Relaxed structures: P-3m1 Ta2C(10-10) on Pnma LaLuO3(111)

5 cells of Ta2C(10-10) on 1 of LaLuO3(111), with [2-423] along [10-1]; the film is strained by +4.7% and −4.0% in the plane and −0.1% along its normal. The learned potential PET-MAD placed the film on the substrate, for up to three pairs of terminations. DFT then relaxed up to 6 Å on each side of the interface, with the rest of the substrate held and the rest of the film rigid, and the same atoms of each slab alone.

The interface (25 C, 20 La, 20 Lu, 60 O and 50 Ta atoms), relaxed in r2SCAN+rVV10:
175
Lattice="8.2981 0 0 4.023 9.2741 0 0 0 44.8" pbc="T T F"
La 6.027 2.878 6.621
O 5.567 8.642 6.647
O 5.563 0.469 6.981
O 4.372 4.274 7.039
O 11.384 7.119 7.126
Lu 11.875 9.199 7.208
Lu 3.422 0.082 7.284
O 7.281 4.933 7.312
O 7.916 2.063 7.533
La 5.36 6.386 7.652
La 9.485 6.414 7.955
O 3.03 1.613 8.558
O 7.495 7.787 8.644
Lu 3.599 3.661 8.949
Lu 7.883 3.664 9.003
O 9.889 4.423 9.057
O 5.747 3.008 9.217
O 12.124 8.964 9.296
O 4.361 5.667 9.704
La 6.049 0.889 10.116
O 9.863 7.125 10.218
La 1.732 0.805 10.291
O 7.526 5.237 10.558
O 8.29 2.322 10.666
Lu 3.635 7.392 10.824
Lu 7.796 7.393 10.835
O 3.299 3.245 11.124
O 4.061 0.274 11.219
O 5.721 7.758 11.448
La 5.5 4.675 11.625
La 9.79 4.758 11.568
O 11.272 9.145 12.057
O 3.264 6.03 12.505
O 5.838 2.51 12.559
Lu 3.771 1.854 12.728
Lu 7.92 1.854 12.728
O 1.703 1.198 12.896
O 8.301 6.951 12.95
O 8.591 3.837 13.398
La 6.045 8.281 13.784
La 10.083 8.23 13.886
O 5.838 5.304 13.957
O 4.278 0.472 14.348
O 3.504 3.405 14.262
Lu 3.771 5.564 14.582
Lu 7.92 5.564 14.582
O 7.539 1.381 14.817
O 4.037 7.722 14.902
O 10.001 5.823 15.208
La 5.756 2.897 15.278
La 1.496 2.846 15.381
O 7.249 7.29 15.766
O 7.539 4.176 16.214
O 1.815 0.655 16.269
Lu 3.897 -0.001 16.437
Lu 8.046 -0.001 16.437
O 10.001 8.617 16.605
O 4.278 5.097 16.66
O 4.567 1.982 17.108
La 10.32 6.427 17.493
La 6.06 6.376 17.596
O 1.815 3.45 17.666
O 7.779 1.55 17.972
O 4.278 7.891 18.057
Lu 3.897 3.709 18.292
Lu 8.046 3.709 18.292
O 7.539 8.801 18.526
O 8.312 5.867 18.612
O 5.978 3.968 18.917
La 1.733 1.042 18.988
La 5.78 0.996 19.091
O 3.227 5.457 19.423
O 10.162 8.018 19.754
O 3.536 2.271 19.936
Lu 8.153 7.468 20.146
Lu 3.891 7.427 20.175
O 8.616 3.085 20.301
O 6.029 6.862 20.342
O 0.487 0.093 20.825
La 6.341 4.575 21.126
La 10.167 4.597 21.149
O 6.109 1.988 21.3
O 8.536 6.094 21.808
O 8.2 9.047 21.768
Lu 8.101 1.753 21.977
Lu 4.088 1.991 21.981
O 4.072 4.189 21.962
O 3.562 7.072 22.392
O 2.043 1.502 22.589
La 6.118 8.255 22.707
O 8.385 3.569 23.009
O 6.079 5.8 23.184
La 10.059 8.26 23.245
Lu 4.126 5.401 23.688
Lu 7.967 5.358 23.942
O 7.054 1.088 23.996
O 8.044 7.526 24.142
O 10.245 5.358 24.16
O 4.141 3.135 24.307
La 1.786 2.684 24.526
Ta 7.182 1.706 25.867
Ta 4.663 3.561 26.148
Ta 7.877 7.632 26.083
Ta 10.379 5.626 26.164
Ta 5.417 9.18 26.32
C 4.147 5.595 26.622
C 6.661 3.727 26.69
C 3.414 0.252 26.791
C 0.828 1.898 26.829
C 9.897 7.57 26.757
Ta 6.118 5.767 27.513
Ta 5.391 0.252 27.628
Ta 8.587 3.883 27.566
Ta 3.566 7.589 27.637
Ta 2.83 2.061 27.74
Ta 8.387 1.025 28.708
Ta 5.904 2.884 28.694
Ta 3.369 4.742 28.696
Ta 9.14 6.627 28.695
Ta 6.642 8.429 28.735
C 7.925 3.012 29.504
C 5.415 4.866 29.463
C 11.175 6.711 29.512
C 8.692 8.586 29.52
C 2.128 1.153 29.551
Ta 7.394 4.96 30.334
Ta 4.89 6.799 30.349
Ta 4.148 1.244 30.378
Ta 1.61 3.107 30.377
Ta 10.673 8.661 30.371
Ta 1.359 0.229 31.349
Ta 7.143 2.084 31.349
Ta 4.628 3.939 31.349
Ta 10.411 5.794 31.349
Ta 7.897 7.649 31.349
C 3.382 0.286 32.214
C 9.165 2.141 32.214
C 6.65 3.996 32.214
C 4.136 5.851 32.214
C 9.919 7.705 32.214
Ta 5.408 0.342 33.08
Ta 2.893 2.197 33.08
Ta 8.677 4.052 33.08
Ta 6.162 5.907 33.08
Ta 3.647 7.761 33.08
Ta 8.427 1.176 34.064
Ta 5.912 3.031 34.064
Ta 3.397 4.886 34.064
Ta 9.181 6.74 34.064
Ta 6.666 8.595 34.064
C 2.129 1.256 34.917
C 7.912 3.11 34.917
C 5.398 4.965 34.917
C 11.181 6.82 34.917
C 8.666 8.675 34.917
Ta 4.182 1.385 35.702
Ta 1.668 3.24 35.702
Ta 7.451 5.094 35.702
Ta 4.936 6.949 35.702
Ta 10.72 8.804 35.702
Ta 1.457 0.374 36.779
Ta 7.24 2.229 36.779
Ta 4.725 4.084 36.779
Ta 10.509 5.939 36.779
Ta 7.994 7.794 36.779
C 3.41 0.473 37.668
C 9.193 2.328 37.668
C 6.679 4.183 37.668
C 4.164 6.038 37.668
C 9.948 7.893 37.668
Ta 5.403 0.57 38.213
Ta 2.888 2.424 38.213
Ta 8.672 4.279 38.213
Ta 6.157 6.134 38.213
Ta 3.643 7.989 38.213

The slab of Pnma LaLuO3(111) alone (20 La, 20 Lu and 60 O atoms), relaxed in r2SCAN+rVV10:
100
Lattice="8.2981 0 0 4.023 9.2741 0 0 0 32" pbc="T T F"
La 6.027 2.878 7.061
O 5.567 8.642 7.087
O 5.563 0.469 7.421
O 4.372 4.274 7.479
O 11.384 7.119 7.566
Lu 11.875 9.199 7.648
Lu 3.422 0.082 7.725
O 7.281 4.933 7.753
O 7.916 2.063 7.973
La 5.36 6.386 8.093
La 9.485 6.414 8.395
O 3.03 1.613 8.999
O 7.495 7.787 9.084
Lu 3.599 3.661 9.39
Lu 7.883 3.664 9.443
O 9.889 4.423 9.497
O 5.747 3.008 9.657
O 12.124 8.964 9.736
O 4.361 5.667 10.144
La 6.049 0.889 10.556
La 1.732 0.805 10.732
O 9.863 7.125 10.659
O 7.526 5.237 10.998
O 8.29 2.322 11.107
Lu 3.635 7.392 11.264
Lu 7.796 7.393 11.276
O 3.299 3.245 11.564
O 4.061 0.274 11.659
O 5.721 7.758 11.888
La 9.79 4.758 12.008
La 5.5 4.675 12.065
O 11.272 9.145 12.497
O 3.264 6.03 12.945
O 5.838 2.51 13
Lu 3.771 1.854 13.168
Lu 7.92 1.854 13.168
O 1.703 1.198 13.336
O 8.301 6.951 13.391
O 8.591 3.837 13.839
La 6.045 8.281 14.224
La 10.083 8.23 14.326
O 5.838 5.304 14.397
O 3.504 3.405 14.703
O 4.278 0.472 14.788
Lu 3.771 5.564 15.023
Lu 7.92 5.564 15.023
O 7.539 1.381 15.257
O 4.037 7.722 15.343
O 10.001 5.823 15.648
La 5.756 2.897 15.719
La 1.496 2.846 15.821
O 7.249 7.29 16.207
O 1.815 0.655 16.709
O 7.539 4.176 16.654
Lu 3.897 -0.001 16.877
Lu 8.046 -0.001 16.877
O 10.001 8.617 17.046
O 4.278 5.097 17.1
O 4.567 1.982 17.548
La 10.32 6.427 17.934
La 6.06 6.376 18.036
O 1.815 3.45 18.106
O 7.779 1.55 18.412
O 4.278 7.891 18.497
Lu 3.897 3.709 18.732
Lu 8.046 3.709 18.732
O 7.539 8.801 18.967
O 8.312 5.867 19.052
La 1.733 1.042 19.428
O 5.978 3.968 19.358
La 5.753 1.005 19.572
O 3.24 5.462 19.879
O 3.603 2.294 20.335
O 10.109 8.066 20.475
Lu 3.945 7.442 20.632
Lu 8.011 7.444 20.568
O 5.98 6.703 20.709
O 8.38 3.291 20.792
O 0.53 0.144 21.202
La 6.365 4.549 21.642
La 10.224 4.594 21.612
O 6.054 1.588 21.996
O 7.826 9.055 22.016
O 8.44 6.056 22.241
Lu 8.165 1.808 22.388
Lu 3.938 1.938 22.479
O 1.9 2.514 22.627
O 4.285 4.08 22.743
O 3.362 6.882 22.721
La 9.977 8.523 23.129
La 6.255 8.504 23.647
O 7.885 3.589 23.718
Lu 3.991 5.536 24.117
O 0.326 0.626 24.164
Lu 8.194 5.653 24.29
O 6.029 6.125 24.257
O 3.294 1.262 24.459
O 8.507 7.725 24.53
O 10.292 4.929 24.706
La 1.523 2.554 24.926

The strained slab of P-3m1 Ta2C(10-10) alone (25 C and 50 Ta atoms), relaxed in r2SCAN+rVV10:
75
Lattice="8.2981 0 0 4.023 9.2741 0 0 0 25.6" pbc="T T F"
Ta 7.298 1.824 6.789
Ta 4.783 3.679 6.789
Ta 10.566 5.534 6.789
Ta 8.052 7.389 6.789
Ta 5.537 9.243 6.789
C 3.524 0.103 7.308
C 1.009 1.958 7.308
C 6.793 3.813 7.308
C 4.278 5.668 7.308
C 10.061 7.523 7.308
Ta 5.458 0.195 8.222
Ta 2.943 2.05 8.222
Ta 8.726 3.905 8.222
Ta 6.212 5.76 8.222
Ta 3.697 7.614 8.222
Ta 8.525 1.033 9.278
Ta 6.01 2.888 9.278
Ta 3.495 4.742 9.278
Ta 9.279 6.597 9.278
Ta 6.764 8.452 9.278
C 2.271 1.156 10.103
C 8.055 3.011 10.103
C 5.54 4.866 10.103
C 3.025 6.72 10.103
C 8.809 8.575 10.103
Ta 4.272 1.243 10.952
Ta 1.757 3.098 10.952
Ta 7.54 4.952 10.952
Ta 5.026 6.807 10.952
Ta 10.809 8.662 10.952
Ta 1.49 0.226 11.93
Ta 7.274 2.081 11.93
Ta 4.759 3.936 11.93
Ta 10.543 5.79 11.93
Ta 8.028 7.645 11.93
C 3.513 0.283 12.794
C 0.998 2.138 12.794
C 6.782 3.992 12.794
C 4.267 5.847 12.794
C 10.051 7.702 12.794
Ta 5.539 0.339 13.661
Ta 3.025 2.193 13.661
Ta 8.808 4.048 13.661
Ta 6.293 5.903 13.661
Ta 3.779 7.758 13.661
Ta 8.558 1.173 14.645
Ta 6.043 3.027 14.645
Ta 3.529 4.882 14.645
Ta 9.312 6.737 14.645
Ta 6.798 8.592 14.645
C 2.26 1.252 15.498
C 8.043 3.107 15.498
C 5.529 4.962 15.498
C 3.014 6.817 15.498
C 8.798 8.671 15.498
Ta 4.314 1.381 16.283
Ta 1.799 3.236 16.283
Ta 7.583 5.091 16.283
Ta 5.068 6.946 16.283
Ta 10.851 8.801 16.283
Ta 1.588 0.371 17.36
Ta 7.371 2.226 17.36
Ta 4.857 4.08 17.36
Ta 10.64 5.935 17.36
Ta 8.126 7.79 17.36
C 3.541 0.47 18.248
C 1.027 2.324 18.248
C 6.81 4.179 18.248
C 4.295 6.034 18.248
C 10.079 7.889 18.248
Ta 5.534 0.566 18.794
Ta 3.02 2.421 18.794
Ta 8.803 4.276 18.794
Ta 6.289 6.131 18.794
Ta 3.774 7.985 18.794

The interface (25 C, 20 La, 20 Lu, 60 O and 50 Ta atoms), relaxed in r2SCAN+rVV10:
175
Lattice="8.2981 0 0 4.023 9.2741 0 0 0 44.8" pbc="T T F"
La 10.28 6.713 6.609
O 9.809 4.368 6.786
O 3.293 1.535 6.991
O 8.482 7.993 7.041
Lu 3.611 3.63 7.218
O 5.776 3.129 7.257
Lu 7.811 3.743 7.408
O 11.488 8.651 7.356
La 5.489 0.755 7.771
O 3.959 5.691 7.81
La 1.821 0.749 8.399
O 8.501 2.415 8.828
O 7.505 5.193 8.819
O 9.903 6.753 8.9
Lu 7.853 7.343 9.066
Lu 3.648 7.476 9.14
O 3.366 3.24 9.296
O 3.99 0.241 9.477
O 5.747 7.716 9.567
La 5.42 4.726 9.888
La 9.876 4.677 9.927
O 11.288 9.118 10.367
O 3.424 5.972 10.748
Lu 7.871 1.835 10.905
O 5.838 2.602 10.881
Lu 3.807 1.824 10.96
O 1.706 1.2 11.09
O 8.208 7.01 11.217
O 8.598 3.811 11.681
La 6.045 8.281 12.013
La 10.083 8.23 12.115
O 5.838 5.304 12.186
O 3.504 3.405 12.492
O 4.278 0.472 12.577
Lu 3.771 5.564 12.812
Lu 7.92 5.564 12.812
O 7.539 1.381 13.046
O 4.037 7.722 13.132
O 10.001 5.823 13.437
La 5.756 2.897 13.508
La 1.496 2.846 13.61
O 7.249 7.29 13.996
O 7.539 4.176 14.443
O 1.815 0.655 14.498
Lu 3.897 -0.001 14.666
Lu 8.046 -0.001 14.666
O 10.001 8.617 14.835
O 4.278 5.097 14.889
O 4.567 1.982 15.337
La 10.32 6.427 15.722
La 6.06 6.376 15.825
O 1.815 3.45 15.895
O 7.779 1.55 16.201
O 4.278 7.891 16.286
Lu 3.897 3.709 16.521
Lu 8.046 3.709 16.521
O 8.312 5.867 16.841
O 7.539 8.801 16.756
O 5.978 3.968 17.147
La 1.733 1.042 17.217
La 5.772 0.991 17.319
O 3.226 5.436 17.705
O 3.516 2.321 18.153
O 10.114 8.075 18.207
Lu 3.897 7.419 18.376
Lu 8.046 7.419 18.376
O 5.978 6.763 18.544
O 8.553 3.242 18.599
O 0.544 0.128 19.046
La 6.286 4.602 19.454
La 2.035 4.541 19.559
O 6.117 1.518 19.653
O 7.76 9.021 19.846
O 8.51 6.032 20.012
Lu 4.02 1.907 20.181
Lu 8.201 1.862 20.282
O 3.524 6.983 20.479
O 4.279 4.066 20.563
La 10.078 8.477 20.833
O 1.974 2.099 20.872
La 5.794 8.429 20.98
O 7.498 3.601 21.392
O 6.058 6.247 21.836
O 7.952 0.326 21.935
O 10.232 4.944 22.105
Lu 8.187 5.544 22.098
O 4.553 1.545 22.218
Lu 4.02 5.637 22.199
O 8.442 7.631 22.446
La 2.4 2.871 23.159
La 6.269 2.828 23.258
Lu 4.316 0.064 23.547
O 4.35 4.088 23.586
O 2.199 0.221 23.86
O 4.025 7.053 23.993
O 8.492 2.237 24.095
Lu 8.295 0.015 24.183
O 7.196 4.81 24.282
O 10.219 9.179 24.427
La 6.527 7.018 24.473
Ta 3.612 6.25 25.834
Ta 8.517 2.595 26.024
Ta 2.714 0.703 26.092
Ta 6.065 4.513 26.084
Ta 9.394 8.337 26.099
C 6.522 2.522 26.644
C 9.897 6.283 26.633
C 0.667 0.657 26.677
C 4.055 4.374 26.698
C 7.327 8.066 26.75
Ta 4.562 2.428 27.51
Ta 2.085 4.288 27.486
Ta 5.275 7.966 27.534
Ta 7.912 6.163 27.574
Ta 7.067 0.629 27.652
Ta 1.528 1.605 28.604
Ta 7.312 3.49 28.621
Ta 4.801 5.306 28.616
Ta 10.623 7.169 28.59
Ta 8.058 9.03 28.638
C 5.273 3.343 29.424
C 2.771 5.196 29.406
C 8.576 7.057 29.434
C 6.02 8.897 29.438
C 7.795 1.507 29.458
Ta 5.779 1.416 30.297
Ta 3.283 3.256 30.274
Ta 9.084 5.101 30.276
Ta 6.558 6.959 30.276
Ta 4.04 8.827 30.293
Ta 2.793 0.562 31.267
Ta 8.577 2.417 31.267
Ta 6.062 4.272 31.267
Ta 3.547 6.127 31.267
Ta 9.331 7.981 31.267
C 0.771 0.505 32.131
C 6.554 2.36 32.131
C 4.04 4.215 32.131
C 9.823 6.07 32.131
C 7.308 7.925 32.131
Ta 7.043 0.449 32.998
Ta 4.528 2.304 32.998
Ta 2.013 4.159 32.998
Ta 7.797 6.014 32.998
Ta 5.282 7.869 32.998
Ta 1.509 1.47 33.982
Ta 7.293 3.325 33.982
Ta 4.778 5.18 33.982
Ta 10.561 7.035 33.982
Ta 8.047 8.89 33.982
C 7.807 1.391 34.835
C 5.293 3.245 34.835
C 2.778 5.1 34.835
C 8.561 6.955 34.835
C 6.047 8.81 34.835
Ta 5.753 1.261 35.62
Ta 3.239 3.116 35.62
Ta 9.022 4.971 35.62
Ta 6.508 6.826 35.62
Ta 3.993 8.681 35.62
Ta 2.696 0.417 36.697
Ta 8.479 2.272 36.697
Ta 5.965 4.127 36.697
Ta 3.45 5.982 36.697
Ta 9.233 7.836 36.697
C 0.742 0.318 37.585
C 6.526 2.173 37.585
C 4.011 4.028 37.585
C 9.795 5.883 37.585
C 7.28 7.738 37.585
Ta 7.048 0.222 38.131
Ta 4.533 2.077 38.131
Ta 2.018 3.932 38.131
Ta 7.802 5.786 38.131
Ta 5.287 7.641 38.131

The slab of Pnma LaLuO3(111) alone (20 La, 20 Lu and 60 O atoms), relaxed in r2SCAN+rVV10:
100
Lattice="8.2981 0 0 4.023 9.2741 0 0 0 32" pbc="T T F"
La 10.28 6.713 7.064
O 9.809 4.368 7.241
O 3.293 1.535 7.446
O 8.482 7.993 7.496
O 5.776 3.129 7.712
Lu 3.611 3.63 7.673
O 11.488 8.651 7.812
Lu 7.811 3.743 7.864
La 5.489 0.755 8.226
O 3.959 5.691 8.265
La 1.821 0.749 8.854
O 8.501 2.415 9.283
O 7.505 5.193 9.274
O 9.903 6.753 9.355
Lu 7.853 7.343 9.521
Lu 3.648 7.476 9.596
O 3.366 3.24 9.752
O 3.99 0.241 9.932
O 5.747 7.716 10.023
La 5.42 4.726 10.343
La 9.876 4.677 10.382
O 11.288 9.118 10.822
O 3.424 5.972 11.203
O 5.838 2.602 11.336
Lu 3.807 1.824 11.416
Lu 7.871 1.835 11.36
O 1.706 1.2 11.546
O 8.208 7.01 11.672
O 8.598 3.811 12.136
La 6.045 8.281 12.468
O 5.838 5.304 12.641
La 10.083 8.23 12.57
O 3.504 3.405 12.947
O 4.278 0.472 13.032
Lu 3.771 5.564 13.267
Lu 7.92 5.564 13.267
O 7.539 1.381 13.501
O 4.037 7.722 13.587
O 10.001 5.823 13.892
La 5.756 2.897 13.963
La 1.496 2.846 14.065
O 7.249 7.29 14.451
O 7.539 4.176 14.898
O 1.815 0.655 14.953
Lu 3.897 -0.001 15.121
Lu 8.046 -0.001 15.121
O 4.278 5.097 15.344
O 10.001 8.617 15.29
O 4.567 1.982 15.792
La 10.32 6.427 16.178
La 6.06 6.376 16.28
O 1.815 3.45 16.35
O 7.779 1.55 16.656
O 4.278 7.891 16.741
Lu 3.897 3.709 16.976
Lu 8.046 3.709 16.976
O 7.539 8.801 17.211
O 8.312 5.867 17.296
O 5.978 3.968 17.602
La 1.733 1.042 17.672
La 5.772 0.991 17.774
O 3.226 5.436 18.16
O 3.516 2.321 18.608
O 10.114 8.075 18.663
Lu 3.897 7.419 18.831
Lu 8.046 7.419 18.831
O 5.978 6.763 18.999
O 8.553 3.242 19.054
O 0.544 0.128 19.501
La 6.3 4.595 19.927
La 2.016 4.524 19.979
O 6.088 1.525 20.126
O 7.75 8.999 20.335
O 8.528 6.051 20.441
Lu 4.012 1.875 20.707
Lu 8.185 1.874 20.712
O 3.519 6.943 20.884
O 4.288 4.014 21.022
O 1.952 2.118 21.331
La 10.076 8.465 21.267
La 5.786 8.384 21.475
O 7.501 3.607 21.846
O 7.955 0.353 22.267
O 6.066 6.235 22.314
O 10.225 4.866 22.517
Lu 3.937 5.601 22.534
Lu 8.211 5.615 22.586
O 4.322 1.469 22.89
O 8.719 7.669 22.983
La 2.286 2.841 23.572
La 6.432 2.887 23.846
O 3.928 7.223 23.974
O 4.55 4.353 24.233
Lu 8.362 9.199 24.238
Lu 8.213 0.072 24.324
O 8.703 2.135 24.465
O 7.437 5.006 24.491
O 6.225 8.858 24.487
O 6.224 0.595 24.884
La 5.789 6.385 24.921

The interface (25 C, 20 La, 20 Lu, 60 O and 50 Ta atoms), relaxed in r2SCAN+rVV10:
175
Lattice="8.2981 0 0 4.023 9.2741 0 0 0 46.08" pbc="T T F"
La 6.027 2.878 7.053
O 5.567 8.642 7.079
O 5.563 0.469 7.413
O 4.372 4.274 7.471
O 11.384 7.119 7.558
Lu 11.875 9.199 7.64
Lu 3.422 0.082 7.716
O 7.281 4.933 7.744
O 7.916 2.063 7.965
La 5.36 6.386 8.085
La 9.485 6.414 8.387
O 3.03 1.613 8.99
O 7.495 7.787 9.076
Lu 3.599 3.661 9.381
Lu 7.883 3.664 9.435
O 9.889 4.423 9.489
O 5.747 3.008 9.649
O 12.124 8.964 9.728
O 4.361 5.667 10.136
La 6.049 0.889 10.548
La 1.732 0.805 10.723
O 9.863 7.125 10.65
O 7.526 5.237 10.99
O 8.29 2.322 11.098
Lu 3.635 7.392 11.256
Lu 7.796 7.393 11.267
O 3.299 3.245 11.556
O 4.061 0.274 11.651
O 5.721 7.758 11.88
La 9.79 4.758 12
La 5.5 4.675 12.057
O 11.272 9.145 12.489
O 3.264 6.03 12.937
O 5.838 2.51 12.991
Lu 3.771 1.854 13.16
Lu 7.92 1.854 13.16
O 1.703 1.198 13.328
O 8.301 6.951 13.383
O 8.591 3.837 13.83
La 6.045 8.281 14.216
La 10.083 8.23 14.318
O 5.838 5.304 14.389
O 3.504 3.405 14.694
O 4.278 0.472 14.78
Lu 3.771 5.564 15.014
Lu 7.92 5.564 15.014
O 7.539 1.381 15.249
O 4.037 7.722 15.334
O 10.001 5.823 15.64
La 5.756 2.897 15.71
La 1.496 2.846 15.813
O 7.249 7.29 16.198
O 7.539 4.176 16.646
O 1.815 0.655 16.701
Lu 3.897 -0.001 16.869
Lu 8.046 -0.001 16.869
O 10.001 8.617 17.037
O 4.278 5.097 17.092
O 4.567 1.982 17.54
La 10.32 6.427 17.925
La 6.06 6.376 18.028
O 1.815 3.45 18.098
O 7.779 1.55 18.404
O 4.278 7.891 18.489
Lu 3.897 3.709 18.724
Lu 8.046 3.709 18.724
O 8.312 5.867 19.044
O 7.539 8.801 18.958
O 5.978 3.968 19.349
La 1.733 1.042 19.42
La 5.778 0.988 19.529
O 3.201 5.461 19.856
O 10.139 8.051 20.245
O 3.6 2.251 20.347
Lu 3.889 7.432 20.615
Lu 8.093 7.487 20.585
O 8.622 3.05 20.706
O 6.013 6.8 20.702
O 0.548 0.088 21.261
La 6.279 4.57 21.573
La 10.143 4.612 21.589
O 6.11 1.82 21.902
O 8.015 9.047 22.212
O 8.67 6.254 22.308
Lu 8.162 1.776 22.376
Lu 4.052 2.009 22.41
O 4.05 4.212 22.363
O 3.514 7.125 22.816
O 2.016 1.717 22.946
O 8.227 3.661 23.323
La 5.994 8.328 23.282
O 6.019 5.909 23.513
La 9.868 8.132 23.57
Lu 4.082 5.468 24.138
Lu 7.863 5.407 24.371
O 10.17 5.449 24.646
O 4.091 3.301 24.747
O 7.907 7.556 24.665
O 8.123 1.029 24.943
La 1.678 2.739 24.929
Ta 7.092 1.742 26.578
Ta 4.596 3.527 26.591
Ta 7.598 7.587 26.603
Ta 1.068 0.002 26.714
Ta 10.189 5.622 26.651
Ta 4.774 6.526 27.511
Ta 3.974 0.986 27.628
Ta 7.298 4.709 27.555
Ta 10.511 8.396 27.645
Ta 1.512 2.902 27.73
C 7.734 2.747 28.421
C 5.272 4.621 28.408
C 11.066 6.468 28.436
C 1.94 0.894 28.467
C 8.492 8.321 28.463
Ta 8.218 0.812 29.324
Ta 5.729 2.649 29.292
Ta 3.253 4.526 29.286
Ta 8.992 6.36 29.29
Ta 6.471 8.216 29.315
Ta 2.722 1.807 30.291
Ta 8.492 3.671 30.287
Ta 6 5.519 30.263
Ta 3.485 7.378 30.278
Ta 9.26 9.23 30.289
C 9.007 1.733 31.142
C 6.484 3.583 31.132
C 3.986 5.436 31.126
C 9.767 7.289 31.132
C 7.245 9.146 31.141
Ta 6.997 1.637 32
Ta 4.482 3.492 32
Ta 10.265 5.347 32
Ta 7.751 7.202 32
Ta 5.236 9.057 32
Ta 4.005 0.823 32.953
Ta 1.49 2.677 32.953
Ta 7.273 4.532 32.953
Ta 4.759 6.387 32.953
Ta 10.542 8.242 32.953
C 1.982 0.766 33.818
C 7.765 2.621 33.818
C 5.251 4.475 33.818
C 11.034 6.33 33.818
C 8.52 8.185 33.818
Ta 8.254 0.659 34.661
Ta 5.739 2.514 34.661
Ta 3.224 4.369 34.661
Ta 9.008 6.223 34.661
Ta 6.493 8.078 34.661
Ta 2.712 1.705 35.627
Ta 8.495 3.56 35.627
Ta 5.981 5.415 35.627
Ta 3.466 7.27 35.627
Ta 9.249 9.124 35.627
C 0.694 1.592 36.519
C 6.478 3.446 36.519
C 3.963 5.301 36.519
C 9.746 7.156 36.519
C 7.232 9.011 36.519
Ta 6.998 1.506 37.382
Ta 4.484 3.36 37.382
Ta 10.267 5.215 37.382
Ta 7.752 7.07 37.382
Ta 5.238 8.925 37.382
Ta 3.891 0.601 38.353
Ta 1.377 2.456 38.353
Ta 7.16 4.311 38.353
Ta 4.646 6.165 38.353
Ta 10.429 8.02 38.353
C 1.983 0.661 39.013
C 7.766 2.516 39.013
C 5.251 4.371 39.013
C 2.737 6.225 39.013
C 8.52 8.08 39.013

The strained slab of P-3m1 Ta2C(10-10) alone (25 C and 50 Ta atoms), relaxed in r2SCAN+rVV10:
75
Lattice="8.2981 0 0 4.023 9.2741 0 0 0 25.6" pbc="T T F"
Ta 6.931 1.847 6.664
Ta 4.416 3.701 6.664
Ta 10.199 5.557 6.664
Ta 7.685 7.411 6.664
Ta 5.17 9.266 6.664
Ta 4.037 1.011 7.498
Ta 1.523 2.866 7.499
Ta 7.306 4.721 7.498
Ta 4.791 6.576 7.499
Ta 10.575 8.43 7.498
C 1.982 0.924 8.361
C 7.766 2.779 8.361
C 5.251 4.633 8.361
C 11.034 6.488 8.361
C 8.52 8.343 8.361
Ta 8.231 0.832 9.234
Ta 5.716 2.687 9.234
Ta 3.202 4.542 9.234
Ta 8.985 6.396 9.234
Ta 6.471 8.251 9.234
Ta 2.722 1.834 10.186
Ta 8.506 3.689 10.186
Ta 5.991 5.543 10.186
Ta 3.477 7.398 10.186
Ta 9.26 9.253 10.186
C 9.017 1.761 11.063
C 6.502 3.616 11.063
C 3.987 5.471 11.063
C 9.771 7.325 11.063
C 7.256 9.18 11.063
Ta 6.999 1.669 11.918
Ta 4.484 3.524 11.918
Ta 10.268 5.378 11.918
Ta 7.753 7.233 11.918
Ta 5.238 9.088 11.918
Ta 4.007 0.854 12.871
Ta 1.492 2.709 12.871
Ta 7.276 4.564 12.871
Ta 4.761 6.418 12.871
Ta 10.545 8.273 12.871
C 1.984 0.797 13.736
C 7.768 2.652 13.736
C 5.253 4.507 13.736
C 11.037 6.362 13.736
C 8.522 8.217 13.736
Ta 8.256 0.691 14.579
Ta 5.742 2.545 14.579
Ta 3.227 4.4 14.579
Ta 9.01 6.255 14.579
Ta 6.496 8.11 14.579
Ta 2.714 1.737 15.545
Ta 8.498 3.591 15.545
Ta 5.983 5.446 15.545
Ta 3.468 7.301 15.545
Ta 9.252 9.156 15.545
C 8.995 1.623 16.436
C 6.48 3.478 16.436
C 3.965 5.333 16.436
C 9.749 7.188 16.436
C 7.234 9.042 16.436
Ta 7.001 1.537 17.299
Ta 4.486 3.392 17.299
Ta 10.27 5.247 17.299
Ta 7.755 7.102 17.299
Ta 5.24 8.956 17.299
Ta 3.894 0.632 18.27
Ta 1.379 2.487 18.27
Ta 7.163 4.342 18.27
Ta 4.648 6.197 18.27
Ta 10.431 8.052 18.27
C 1.985 0.693 18.931
C 7.769 2.547 18.931
C 5.254 4.402 18.931
C 2.739 6.257 18.931
C 8.523 8.112 18.931
